Relaxed surfaces of TeGa2Ba6O12 (C2/m)

Miller indices refer to the conventional cell with roughly a = 17.4 Å, b = 5.8 Å, c = 7.1 Å, beta = 114.2°. A slab's termination, or an adsorbate's site, needn't be the most stable one. Unless it was free, the lattice is the bulk crystal's, which may come from another functional.

A (001) slab (12 Ba, 4 Ga, 24 O and 2 Te atoms), relaxed in r2SCAN+rVV10:
42
Lattice="5.7933 0 0 2.8967 8.6971 0 0 0 26.1952" pbc="T T F"
O 0 0.002 7.9
Ba 2.897 0 7.959
O 2.897 2.832 7.964
Ba 5.793 3.011 8.005
Ba 2.897 5.682 7.995
O 5.793 5.864 7.96
Te 5.793 0.003 9.836
O 1.367 1.362 9.849
O 4.427 1.362 9.849
O 4.26 7.335 9.848
O 7.326 7.335 9.848
Ga 2.897 3.008 9.861
O 1.451 4.351 9.86
O 4.342 4.351 9.86
Ga 5.793 5.682 9.856
Ba 5.793 2.98 11.743
Ba 2.897 5.724 11.706
O 0 0.001 11.803
O 2.897 2.83 11.784
O 5.793 5.868 11.779
Ba 5.793 8.689 11.768
O 5.793 2.984 14.411
O 2.897 5.812 14.393
Ba 5.793 5.821 14.427
O 5.793 8.642 14.416
Ba 5.793 0.089 14.489
Ba 2.897 2.834 14.453
Ga 2.897 0.131 16.34
O 1.446 1.462 16.335
O 4.348 1.462 16.335
Ga 5.793 2.805 16.334
O 1.53 4.451 16.346
O 4.263 4.451 16.346
O 4.26 7.175 16.347
O 7.326 7.175 16.347
Te 2.897 5.81 16.359
Ba 5.793 0.131 18.2
Ba 2.897 2.802 18.19
O 5.793 2.981 18.231
Ba 5.793 5.813 18.237
O 5.793 8.646 18.235
O 2.897 5.811 18.295

A (100) slab (12 Ba, 4 Ga, 24 O and 2 Te atoms), relaxed in r2SCAN+rVV10:
42
Lattice="5.7933 0 0 0 7.0916 0 0 0 31.6909" pbc="T T F"
O 3.696 1.74 8.182
Ba 2.664 3.913 8.289
O 0.221 3.632 8.449
Ga 5.281 2.103 9.069
O 0.05 0.573 9.942
Ba 2.69 0.586 10.068
O 1.651 2.942 10.697
O 4.358 2.922 10.697
Ba 0.035 5.189 10.942
O 2.99 5.264 11.017
Te 2.977 3.521 11.904
O 2.989 1.747 12.749
Ba 0.077 1.788 12.679
O 1.621 4.118 13.13
O 4.352 4.109 13.105
O 0.092 6.442 13.662
Ba 2.995 6.417 13.86
Ga 0.108 4.767 14.614
O 0.092 2.933 15.225
Ba 2.996 3.033 15.377
O 1.548 5.307 15.849
O 4.444 5.304 15.842
Ba 0.099 0.486 16.314
O 2.989 0.586 16.466
Ga 3.005 5.844 17.077
Ba 0.098 4.193 17.831
O 2.989 4.169 18.029
O 1.455 6.501 18.586
O 4.518 6.492 18.561
O 0.092 1.772 18.942
Ba 2.974 1.731 19.012
Te 0.08 7.089 19.787
O 0.093 5.346 20.674
Ba 2.931 5.421 20.749
O 1.461 0.597 20.994
O 4.548 0.577 20.994
Ba 5.587 2.933 21.623
O 2.946 2.945 21.749
Ga 2.384 1.415 22.622
O 3.117 6.979 23.242
Ba 5.561 6.697 23.402
O 0.799 1.779 23.509

A (001) slab (18 Ba, 6 Ga, 36 O and 3 Te atoms), relaxed in r2SCAN+rVV10 with the first 21 atoms held:
63
Lattice="5.7933 0 0 2.8967 8.6971 0 0 0 32.6739" pbc="T T F"
O 5.793 2.981 14.415
O 2.897 5.813 14.379
Ba 5.793 5.822 14.43
O 5.793 8.646 14.422
Ba 5.793 0.089 14.498
Ba 2.897 2.832 14.451
Ga 2.897 0.142 16.342
O 1.448 1.465 16.337
O 4.345 1.465 16.337
Ga 5.793 2.787 16.332
O 1.536 4.453 16.336
O 4.258 4.453 16.336
Te 2.897 5.813 16.337
O 4.258 7.174 16.338
O 7.329 7.174 16.338
Ba 5.793 0.097 18.223
Ba 2.897 2.84 18.176
Ba 5.793 5.804 18.244
O 5.793 2.981 18.252
O 2.897 5.813 18.295
O 5.793 8.646 18.259
O 5.793 0.003 7.901
Ba 2.897 0.001 7.959
O 2.897 2.833 7.963
Ba 5.793 3.01 8.005
Ba 2.897 5.681 7.995
O 5.793 5.863 7.96
Te 5.793 0.003 9.837
O 1.367 1.362 9.849
O 4.426 1.362 9.849
O 4.26 7.336 9.848
O 7.326 7.336 9.848
Ga 2.897 3.008 9.861
O 1.451 4.351 9.86
O 4.343 4.351 9.86
Ga 5.793 5.682 9.855
Ba 5.793 2.98 11.744
Ba 2.897 5.725 11.702
O 0 0.001 11.803
O 2.897 2.828 11.784
O 5.793 5.868 11.778
Ba 5.793 8.689 11.77
O 5.793 0.101 20.89
O 2.897 2.928 20.871
Ba 5.793 2.937 20.904
O 5.793 5.758 20.896
Ba 5.793 8.647 20.93
Ba 2.897 5.901 20.972
O 1.53 1.567 22.825
O 4.264 1.567 22.825
Te 2.897 2.926 22.837
O 1.533 4.291 22.826
O 4.26 4.291 22.826
Ga 5.793 5.944 22.819
O 4.343 7.276 22.814
O 7.244 7.276 22.814
Ga 2.897 8.619 22.813
O 5.793 0.097 24.711
Ba 5.793 2.928 24.715
O 5.793 5.763 24.714
Ba 2.897 5.945 24.679
Ba 5.793 8.616 24.669
O 2.897 2.926 24.773
